Relaxed point defects in CdP2 (P43212)

Each is one defect in a periodic cell, named by the atoms that it adds and removes. Nearby atoms may have rearranged, and its site needn't be the most stable one. Unless it was free, the lattice is the bulk crystal's, which may come from another functional.

One interstitial Ca atom (CaCd32P64), relaxed in r2SCAN:
97
Lattice="10.6356 0 0 0 10.6356 0 0 0 19.8375" pbc="T T T"
Cd 3.285 6.037 0.762
Cd 3.202 0.747 0.906
Cd 8.665 0.796 0.911
Cd 8.65 6.159 0.921
P 1.397 4.208 1.165
P 6.899 4.296 1.211
P 1.479 9.466 1.27
P 6.806 9.625 1.273
P 2.446 2.703 2.334
P 7.871 2.762 2.369
P 5.316 5.286 2.439
P 7.844 8.117 2.437
P 5.149 10.518 2.444
P 10.54 10.471 2.45
P 10.498 5.177 2.471
P 2.552 8.021 2.474
P 9.455 3.659 3.612
Ca 2.646 5.094 3.555
P 4.148 9.022 3.65
P 9.418 9.066 3.631
Cd 0.658 1.835 3.909
Cd 5.906 1.846 3.939
Cd 5.998 7.25 4.008
Cd 0.51 7.304 4.082
P 5.348 4.26 4.356
Cd 8.648 4.635 5.829
Cd 3.47 9.978 5.91
Cd 8.77 9.973 5.931
P 1.616 1.132 6.213
P 6.945 1.132 6.21
P 1.674 6.392 6.23
Cd 3.701 4.593 6.322
P 6.929 6.5 6.317
P 0.112 5.375 7.336
P 0.142 0.074 7.393
P 5.461 0.111 7.39
P 7.863 2.738 7.424
P 2.575 8.047 7.425
P 2.506 2.695 7.499
P 7.87 8.114 7.484
P 5.569 5.527 7.698
P 0.992 3.786 8.599
P 1.058 9.078 8.576
P 6.369 9.175 8.632
P 6.422 3.744 8.68
Cd 9.813 1.948 8.927
Cd 9.845 7.268 8.912
Cd 4.547 1.959 8.96
Cd 4.531 7.432 9.066
Cd 1.98 4.492 10.849
Cd 1.988 9.797 10.848
Cd 7.349 4.479 10.912
Cd 7.32 9.836 10.883
P 3.801 0.999 11.194
P 9.128 1.02 11.205
P 3.783 6.336 11.22
P 9.134 6.334 11.189
P 2.766 2.515 12.344
P 8.086 7.839 12.346
P 0.115 0.11 12.391
P 5.422 0.116 12.403
P 8.094 2.506 12.391
P 0.109 5.431 12.397
P 5.424 5.433 12.394
P 2.753 7.842 12.38
P 1.148 1.617 13.549
P 6.457 6.946 13.543
P 6.45 1.618 13.569
P 1.127 6.941 13.565
Cd 4.643 3.456 13.883
Cd 9.979 3.451 13.899
Cd 4.649 8.777 13.895
Cd 9.955 8.776 13.889
Cd 1.844 0.649 15.798
Cd 7.146 0.654 15.813
Cd 1.853 5.973 15.797
Cd 7.147 5.983 15.792
P 3.675 4.158 16.134
P 8.962 4.164 16.118
P 3.681 9.481 16.14
P 8.98 9.48 16.131
P 10.467 5.223 17.247
P 2.773 2.535 17.33
P 8.079 2.537 17.331
P 5.192 5.177 17.289
P 2.79 7.852 17.334
P 8.079 7.865 17.336
P 5.168 10.526 17.311
P 10.495 10.507 17.285
P 4.252 1.493 18.523
P 9.591 1.493 18.477
P 4.325 6.829 18.47
P 9.591 6.822 18.482
Cd 0.75 3.331 18.727
Cd 0.795 8.615 18.807
Cd 6.106 3.293 18.853
Cd 6.136 8.672 18.852

One interstitial Ca atom (CaCd32P64, charge +1, atomic moments summing to 0.4 μB), relaxed in r2SCAN:
97
Lattice="10.6356 0 0 0 10.6356 0 0 0 19.8375" pbc="T T T"
Cd 3.37 6.157 0.797
Cd 3.296 0.747 0.9
Cd 8.612 0.8 0.883
Cd 8.624 6.163 0.919
P 1.514 4.272 1.237
P 6.851 4.299 1.244
P 6.798 9.605 1.233
P 1.478 9.567 1.283
P 2.511 2.736 2.434
P 7.867 2.778 2.392
P 7.801 8.109 2.425
P 5.196 10.506 2.439
P 10.517 10.566 2.434
P 5.241 5.174 2.482
P 10.502 5.218 2.477
P 2.485 8.086 2.502
P 4.303 3.563 3.637
P 9.473 3.685 3.621
Ca 2.408 5.493 3.626
P 4.165 9 3.631
P 9.321 9.185 3.609
Cd 6.118 1.729 3.954
Cd 0.631 1.857 4.013
Cd 5.968 7.171 4.01
Cd 0.35 7.482 4.246
Cd 8.791 4.62 5.897
Cd 3.512 9.963 5.903
Cd 8.787 9.981 5.98
Cd 3.757 4.368 6.125
P 1.645 1.101 6.242
P 1.695 6.398 6.248
P 6.965 1.141 6.267
P 6.978 6.446 6.253
P 0.157 0.063 7.426
P 5.464 0.094 7.425
P 0.156 5.378 7.386
P 2.586 8.054 7.422
P 2.535 2.662 7.522
P 7.891 2.753 7.456
P 5.531 5.437 7.518
P 7.876 8.064 7.455
P 1.042 3.779 8.616
P 1.07 9.064 8.594
P 6.37 9.109 8.613
P 6.411 3.768 8.657
Cd 9.856 7.269 8.941
Cd 4.574 1.957 9
Cd 9.851 1.96 8.959
Cd 4.532 7.329 8.995
Cd 2.002 4.492 10.875
Cd 7.342 4.494 10.907
Cd 2 9.799 10.863
Cd 7.323 9.816 10.872
P 3.809 0.998 11.212
P 9.128 1.014 11.205
P 3.805 6.331 11.21
P 9.138 6.333 11.199
P 0.119 0.112 12.392
P 5.439 0.111 12.404
P 2.776 2.515 12.361
P 8.1 2.515 12.379
P 0.12 5.434 12.401
P 5.435 5.435 12.399
P 2.774 7.841 12.372
P 8.098 7.841 12.358
P 1.149 1.62 13.552
P 6.464 1.622 13.563
P 1.146 6.943 13.561
P 6.468 6.947 13.551
Cd 4.655 3.457 13.891
Cd 9.983 3.457 13.899
Cd 4.66 8.778 13.899
Cd 9.974 8.779 13.894
Cd 1.846 0.664 15.8
Cd 7.174 0.668 15.807
Cd 1.852 5.985 15.804
Cd 7.183 5.987 15.791
P 3.683 4.172 16.138
P 9.005 4.177 16.139
P 3.684 9.502 16.139
P 9.008 9.495 16.141
P 2.786 2.548 17.336
P 8.103 2.557 17.339
P 5.201 5.2 17.281
P 10.498 5.228 17.3
P 2.781 7.881 17.333
P 8.108 7.871 17.335
P 5.183 10.544 17.3
P 10.507 10.533 17.307
P 4.328 6.855 18.449
P 4.284 1.518 18.515
P 9.608 1.522 18.502
P 9.605 6.839 18.511
Cd 0.806 3.333 18.776
Cd 6.128 3.325 18.83
Cd 0.801 8.646 18.83
Cd 6.146 8.671 18.804

One interstitial Ca atom (CaCd64P128, charge +2), relaxed in r2SCAN:
193
Lattice="10.6356 10.6356 0 -10.6356 10.6356 0 0 0 19.8375" pbc="T T T"
Ca -6.725 14.542 0.003
Cd -7.325 11.332 0.928
Cd -2.019 11.454 0.909
Cd -2.04 6.147 0.955
Cd 3.324 11.495 0.966
Cd 8.623 11.454 0.976
Cd -1.977 16.804 0.956
Cd 3.322 16.758 0.954
Cd 3.223 6.524 1.11
P -3.818 4.295 1.3
P 1.454 4.385 1.33
P -9.15 9.573 1.296
P -3.835 9.628 1.282
P 6.818 9.619 1.307
P 1.466 9.693 1.327
P -3.823 14.945 1.257
P 1.502 14.929 1.301
P 2.535 2.819 2.405
P -2.8 8.129 2.449
P -2.801 13.429 2.426
P -2.77 2.802 2.466
P 5.166 5.231 2.452
P -0.159 5.257 2.545
P 7.851 8.113 2.468
P -5.452 10.511 2.507
P -0.172 10.572 2.503
P 5.212 10.554 2.501
P 2.532 13.436 2.483
P -0.129 15.833 2.487
P 5.197 15.832 2.5
P 2.541 18.724 2.468
P -0.124 21.138 2.491
P 2.451 8.277 2.636
P -6.482 14.348 3.63
P -1.188 14.336 3.635
P -1.149 3.7 3.669
P -6.478 8.996 3.667
P -1.207 9.055 3.655
P 4.186 9.094 3.718
P 4.164 14.334 3.671
P -1.152 19.638 3.665
Cd 0.628 1.83 4.006
Cd -4.66 7.164 4.008
Cd 5.972 7.222 4.024
Cd -4.661 12.494 4
Cd 0.64 12.516 4.025
Cd 5.988 12.516 4.026
Cd 0.656 17.792 4.012
Cd 0.565 7.232 4.109
Cd -1.852 4.648 5.944
Cd 3.458 4.657 5.928
Cd -7.17 9.956 5.931
Cd -1.868 9.985 5.939
Cd 8.779 9.971 5.925
Cd -1.855 15.279 5.92
Cd 3.468 15.285 5.935
Cd 3.472 10.003 5.989
P -9.001 11.781 6.246
P -3.695 17.092 6.249
P -3.687 6.462 6.256
P 1.623 6.464 6.281
P -3.704 11.794 6.257
P 1.618 11.791 6.263
P 6.949 11.784 6.269
P 1.627 17.092 6.259
P 2.526 2.77 7.448
P -5.193 5.43 7.422
P 0.117 5.426 7.44
P 5.431 5.432 7.415
P 7.839 8.083 7.448
P -5.203 10.75 7.421
P 0.115 10.749 7.424
P -10.514 10.751 7.41
P 0.115 16.061 7.415
P -2.791 8.086 7.455
P 2.521 8.091 7.477
P 5.454 10.758 7.45
P -2.798 13.407 7.46
P 2.524 13.405 7.467
P 7.848 13.403 7.47
P 2.521 18.716 7.462
P 1.024 3.798 8.621
P -4.298 9.124 8.612
P 1.009 9.127 8.628
P 6.346 9.117 8.627
P -4.305 14.446 8.615
P 1.015 14.442 8.62
P 6.342 14.446 8.624
P 1.014 19.762 8.612
Cd -0.813 1.984 8.968
Cd -6.132 7.309 8.958
Cd -0.826 7.314 8.971
Cd 4.505 7.312 8.969
Cd -6.138 12.63 8.961
Cd -0.817 12.631 8.962
Cd 4.504 12.642 8.976
Cd -0.821 17.946 8.952
Cd -3.325 4.503 10.878
Cd 1.995 4.496 10.876
Cd -8.65 9.821 10.869
Cd -3.321 9.809 10.866
Cd 1.996 9.818 10.875
Cd 7.311 9.814 10.885
Cd -3.322 15.14 10.868
Cd 2.007 15.139 10.861
P -1.511 6.336 11.225
P 3.812 6.329 11.222
P -1.508 11.643 11.209
P 3.808 11.649 11.217
P 9.127 11.65 11.226
P -6.837 11.659 11.216
P -1.517 16.981 11.21
P 3.812 16.976 11.212
P 0.117 0.121 12.426
P -5.205 5.442 12.414
P 0.115 5.431 12.415
P -2.548 7.844 12.382
P 2.773 7.837 12.378
P 0.114 10.75 12.413
P -5.208 10.752 12.396
P 5.426 10.75 12.421
P -7.864 13.161 12.39
P -2.543 13.156 12.361
P 2.771 13.159 12.37
P 8.081 13.157 12.376
P -5.202 16.065 12.422
P 0.124 16.089 12.386
P -2.552 18.474 12.389
P 2.77 18.483 12.367
P 1.147 1.634 13.591
P -4.173 6.948 13.581
P 1.16 6.931 13.58
P 6.458 6.94 13.587
P -4.17 12.259 13.556
P 1.156 12.253 13.574
P 6.458 12.262 13.578
P 1.15 17.585 13.568
Cd -0.632 14.107 13.848
Cd -0.678 3.465 13.906
Cd -5.987 8.783 13.893
Cd -0.649 8.766 13.898
Cd 4.644 8.78 13.917
Cd -5.977 14.093 13.91
Cd 4.65 14.104 13.902
Cd -0.663 19.414 13.912
Cd -3.402 11.2 15.727
Cd -3.469 5.975 15.829
Cd 1.86 5.974 15.837
Cd -8.804 11.264 15.831
Cd 1.883 11.275 15.812
Cd 7.158 11.291 15.825
Cd -3.412 16.607 15.812
Cd 1.882 16.623 15.811
P -1.539 14.822 16.118
P -1.638 4.157 16.17
P 3.715 4.154 16.207
P -1.579 9.428 16.182
P 3.702 9.447 16.201
P -6.934 9.487 16.168
P 9.003 9.483 16.171
P 3.7 14.799 16.166
P -2.357 13.087 17.201
P -0.123 5.184 17.33
P -5.377 10.477 17.291
P -0.063 10.464 17.333
P 5.199 10.507 17.349
P 10.503 10.511 17.346
P -0.08 15.848 17.335
P 5.198 15.833 17.336
P -2.505 7.835 17.388
P 2.795 7.834 17.411
P -7.833 7.866 17.371
P -7.815 13.171 17.433
P 2.801 13.167 17.354
P 8.09 13.177 17.369
P -5.403 15.803 17.385
P -2.522 18.487 17.369
P -1.061 1.485 18.541
P -6.339 6.817 18.536
P -6.248 12.09 18.506
P -0.942 12.101 18.51
P 4.295 12.137 18.536
P -1.016 17.453 18.53
P -1.006 6.8 18.555
P 4.311 6.812 18.58
Cd -4.109 13.862 18.724
Cd 0.698 3.31 18.908
Cd -4.488 8.595 18.882
Cd 0.82 8.617 18.927
Cd 6.169 8.659 18.88
Cd 0.86 13.959 18.87
Cd 6.123 13.957 18.882
Cd 0.819 19.257 18.86
